Relaxed structures from a DFT study of NH2 adsorbed on Ru(0001) precovered with 5.9 N per nm²

They can include metastable forms and reference structures, such as a clean host or a free molecule. Learned potentials proposed many of the starting structures, and made any amorphous part.

A slab (H2N7Ru64), relaxed in rev-vdW-DF2 with the first 32 atoms held:
73
Lattice="10.8425 0 0 -5.4212 9.3898 0 0 0 22.5" pbc="T T F"
Ru 0 1.565 6
Ru 2.711 1.565 6
Ru 5.421 1.565 6
Ru 8.132 1.565 6
Ru -1.355 3.912 6
Ru 1.355 3.912 6
Ru 4.066 3.912 6
Ru 6.777 3.912 6
Ru -2.711 6.26 6
Ru 0 6.26 6
Ru 2.711 6.26 6
Ru 5.421 6.26 6
Ru -4.066 8.607 6
Ru -1.355 8.607 6
Ru 1.355 8.607 6
Ru 4.066 8.607 6
Ru 1.355 0.783 8.138
Ru 4.066 0.783 8.138
Ru 6.777 0.783 8.138
Ru 9.487 0.783 8.138
Ru 0 3.13 8.138
Ru 2.711 3.13 8.138
Ru 5.421 3.13 8.138
Ru 8.132 3.13 8.138
Ru -1.355 5.477 8.138
Ru 1.355 5.477 8.138
Ru 4.066 5.477 8.138
Ru 6.777 5.477 8.138
Ru -2.711 7.825 8.138
Ru 0 7.825 8.138
Ru 2.711 7.825 8.138
Ru 5.421 7.825 8.138
Ru 5.442 1.557 10.245
Ru 8.133 1.558 10.247
Ru 1.361 3.927 10.244
Ru 5.427 6.27 10.246
Ru -4.077 8.603 10.245
Ru 0.001 1.557 10.271
Ru 2.714 1.564 10.293
Ru -1.353 3.905 10.29
Ru 4.06 3.928 10.265
Ru 6.797 3.91 10.304
Ru -2.747 6.268 10.294
Ru 0.013 6.258 10.255
Ru 2.697 6.25 10.298
Ru -1.343 8.607 10.277
Ru 1.355 8.624 10.3
Ru 4.082 8.602 10.304
Ru -1.387 5.512 12.348
Ru 2.715 7.823 12.329
Ru 1.35 0.808 12.384
Ru 4.046 0.762 12.381
Ru 9.523 0.773 12.391
Ru -0.007 3.083 12.383
Ru 2.738 3.118 12.38
Ru 5.365 3.151 12.365
Ru 4.05 5.454 12.381
Ru -2.664 7.847 12.386
Ru 0.003 7.865 12.387
Ru 6.777 0.751 12.468
Ru 8.185 3.194 12.493
Ru 6.818 5.39 12.497
Ru 1.391 5.499 12.468
Ru 5.399 7.83 12.465
N 8.245 1.493 13.527
N 5.323 1.619 13.485
N 1.366 3.808 13.481
N 5.321 6.193 13.529
N -0.087 6.332 13.491
N -3.977 8.665 13.487
N 7.554 4.319 14.135
H 6.856 3.861 14.732
H -2.59 4.767 14.735

A slab (H2N7Ru64), relaxed in rev-vdW-DF2 with the first 32 atoms held:
73
Lattice="10.8425 0 0 -5.4212 9.3898 0 0 0 22.5" pbc="T T F"
Ru 0 1.565 6
Ru 2.711 1.565 6
Ru 5.421 1.565 6
Ru 8.132 1.565 6
Ru -1.355 3.912 6
Ru 1.355 3.912 6
Ru 4.066 3.912 6
Ru 6.777 3.912 6
Ru -2.711 6.26 6
Ru 0 6.26 6
Ru 2.711 6.26 6
Ru 5.421 6.26 6
Ru -4.066 8.607 6
Ru -1.355 8.607 6
Ru 1.355 8.607 6
Ru 4.066 8.607 6
Ru 1.355 0.783 8.138
Ru 4.066 0.783 8.138
Ru 6.777 0.783 8.138
Ru 9.487 0.783 8.138
Ru 0 3.13 8.138
Ru 2.711 3.13 8.138
Ru 5.421 3.13 8.138
Ru 8.132 3.13 8.138
Ru -1.355 5.477 8.138
Ru 1.355 5.477 8.138
Ru 4.066 5.477 8.138
Ru 6.777 5.477 8.138
Ru -2.711 7.825 8.138
Ru 0 7.825 8.138
Ru 2.711 7.825 8.138
Ru 5.421 7.825 8.138
Ru 5.425 1.572 10.243
Ru 4.082 3.9 10.245
Ru 4.07 8.608 10.247
Ru 0.001 1.555 10.272
Ru 2.727 1.558 10.275
Ru 8.13 1.554 10.286
Ru -1.352 3.929 10.265
Ru 1.339 3.913 10.276
Ru 6.766 3.903 10.314
Ru -2.696 6.241 10.264
Ru -0.021 6.252 10.27
Ru 2.724 6.262 10.286
Ru 5.416 6.26 10.273
Ru -4.083 8.624 10.267
Ru -1.342 8.609 10.284
Ru 1.36 8.612 10.286
Ru -2.752 7.842 12.332
Ru 1.45 0.818 12.392
Ru 6.793 0.768 12.394
Ru 9.495 0.808 12.385
Ru 0.049 3.054 12.39
Ru 8.127 3.082 12.387
Ru 2.634 3.154 12.365
Ru 1.403 5.489 12.379
Ru 4.073 5.498 12.381
Ru 6.729 5.481 12.391
Ru 2.689 7.812 12.388
Ru 5.443 7.796 12.381
Ru 0.034 7.858 12.391
Ru 4.013 0.709 12.495
Ru 5.431 3.139 12.477
Ru -1.351 5.468 12.516
N 4.076 8.603 13.439
N 5.51 1.49 13.524
N -1.335 3.717 13.511
N 3.944 3.979 13.493
N -2.856 6.35 13.511
N 0.154 6.346 13.517
N 2.642 0.718 14.105
H 2.725 1.545 14.705
H -2.825 9.276 14.701

A slab (H2N7Ru64), relaxed in rev-vdW-DF2 with the first 32 atoms held:
73
Lattice="10.8425 0 0 -5.4212 9.3898 0 0 0 22.5" pbc="T T F"
Ru 0 1.565 6
Ru 2.711 1.565 6
Ru 5.421 1.565 6
Ru 8.132 1.565 6
Ru -1.355 3.912 6
Ru 1.355 3.912 6
Ru 4.066 3.912 6
Ru 6.777 3.912 6
Ru -2.711 6.26 6
Ru 0 6.26 6
Ru 2.711 6.26 6
Ru 5.421 6.26 6
Ru -4.066 8.607 6
Ru -1.355 8.607 6
Ru 1.355 8.607 6
Ru 4.066 8.607 6
Ru 1.355 0.783 8.138
Ru 4.066 0.783 8.138
Ru 6.777 0.783 8.138
Ru 9.487 0.783 8.138
Ru 0 3.13 8.138
Ru 2.711 3.13 8.138
Ru 5.421 3.13 8.138
Ru 8.132 3.13 8.138
Ru -1.355 5.477 8.138
Ru 1.355 5.477 8.138
Ru 4.066 5.477 8.138
Ru 6.777 5.477 8.138
Ru -2.711 7.825 8.138
Ru 0 7.825 8.138
Ru 2.711 7.825 8.138
Ru 5.421 7.825 8.138
Ru -0.007 1.572 10.247
Ru -0.007 6.263 10.242
Ru 2.732 1.576 10.262
Ru 5.421 1.59 10.3
Ru 8.142 1.552 10.303
Ru -1.357 3.906 10.287
Ru 1.353 3.909 10.288
Ru 4.084 3.907 10.258
Ru 6.769 3.901 10.255
Ru 5.427 6.244 10.294
Ru -2.716 6.27 10.271
Ru 2.697 6.283 10.308
Ru -4.075 8.596 10.267
Ru -1.358 8.599 10.273
Ru 1.352 8.601 10.252
Ru 4.068 8.604 10.261
Ru 1.406 0.801 12.329
Ru 4.014 0.723 12.368
Ru 6.761 0.817 12.386
Ru 2.684 3.12 12.376
Ru 8.164 3.11 12.395
Ru -0.001 3.17 12.387
Ru 1.367 5.439 12.388
Ru -1.388 5.458 12.373
Ru 4.027 5.512 12.393
Ru 6.828 5.55 12.406
Ru 5.487 7.75 12.409
Ru -0.013 7.815 12.411
Ru -2.753 7.889 12.408
Ru 9.499 0.795 12.47
Ru 5.418 3.106 12.481
Ru 2.726 7.826 12.46
N 0.117 1.631 13.475
N 3.964 3.961 13.491
N 6.885 3.957 13.481
N -0.014 6.15 13.477
N 4.18 8.505 13.527
N 1.313 8.704 13.511
N -2.079 9.037 14.063
H -1.356 8.602 14.648
H 2.645 0.074 14.68

A slab (H2N7Ru64), relaxed in rev-vdW-DF2 with the first 32 atoms held:
73
Lattice="10.8425 0 0 -5.4212 9.3898 0 0 0 22.5" pbc="T T F"
Ru 0 1.565 6
Ru 2.711 1.565 6
Ru 5.421 1.565 6
Ru 8.132 1.565 6
Ru -1.355 3.912 6
Ru 1.355 3.912 6
Ru 4.066 3.912 6
Ru 6.777 3.912 6
Ru -2.711 6.26 6
Ru 0 6.26 6
Ru 2.711 6.26 6
Ru 5.421 6.26 6
Ru -4.066 8.607 6
Ru -1.355 8.607 6
Ru 1.355 8.607 6
Ru 4.066 8.607 6
Ru 1.355 0.783 8.138
Ru 4.066 0.783 8.138
Ru 6.777 0.783 8.138
Ru 9.487 0.783 8.138
Ru 0 3.13 8.138
Ru 2.711 3.13 8.138
Ru 5.421 3.13 8.138
Ru 8.132 3.13 8.138
Ru -1.355 5.477 8.138
Ru 1.355 5.477 8.138
Ru 4.066 5.477 8.138
Ru 6.777 5.477 8.138
Ru -2.711 7.825 8.138
Ru 0 7.825 8.138
Ru 2.711 7.825 8.138
Ru 5.421 7.825 8.138
Ru 1.348 3.908 10.239
Ru -2.715 6.26 10.246
Ru 8.137 1.543 10.294
Ru 0 1.568 10.285
Ru 2.71 1.574 10.271
Ru 5.421 1.579 10.3
Ru -1.354 3.911 10.295
Ru 4.074 3.896 10.269
Ru 6.771 3.907 10.262
Ru 5.439 6.25 10.3
Ru 0.003 6.263 10.271
Ru 2.711 6.273 10.316
Ru -4.078 8.599 10.272
Ru -1.344 8.61 10.274
Ru 1.373 8.596 10.26
Ru 4.062 8.59 10.254
Ru -2.707 7.857 12.336
Ru 1.436 0.764 12.372
Ru 3.986 0.785 12.373
Ru 6.742 0.816 12.388
Ru 9.529 0.848 12.395
Ru -0.07 3.111 12.393
Ru 2.684 3.136 12.419
Ru 8.186 3.056 12.399
Ru -1.3 5.489 12.386
Ru 1.314 5.516 12.39
Ru 4.086 5.509 12.4
Ru -0.019 7.806 12.38
Ru 5.448 7.803 12.395
Ru 5.429 3.099 12.453
Ru 6.787 5.492 12.473
Ru 2.714 7.8 12.483
N 6.875 3.815 13.524
N 1.24 3.963 13.484
N 4.053 3.991 13.511
N -2.607 6.344 13.48
N 1.261 8.652 13.49
N 4.176 8.653 13.488
N 2.712 0.745 14.067
H 2.712 1.584 14.656
H -2.702 9.313 14.679
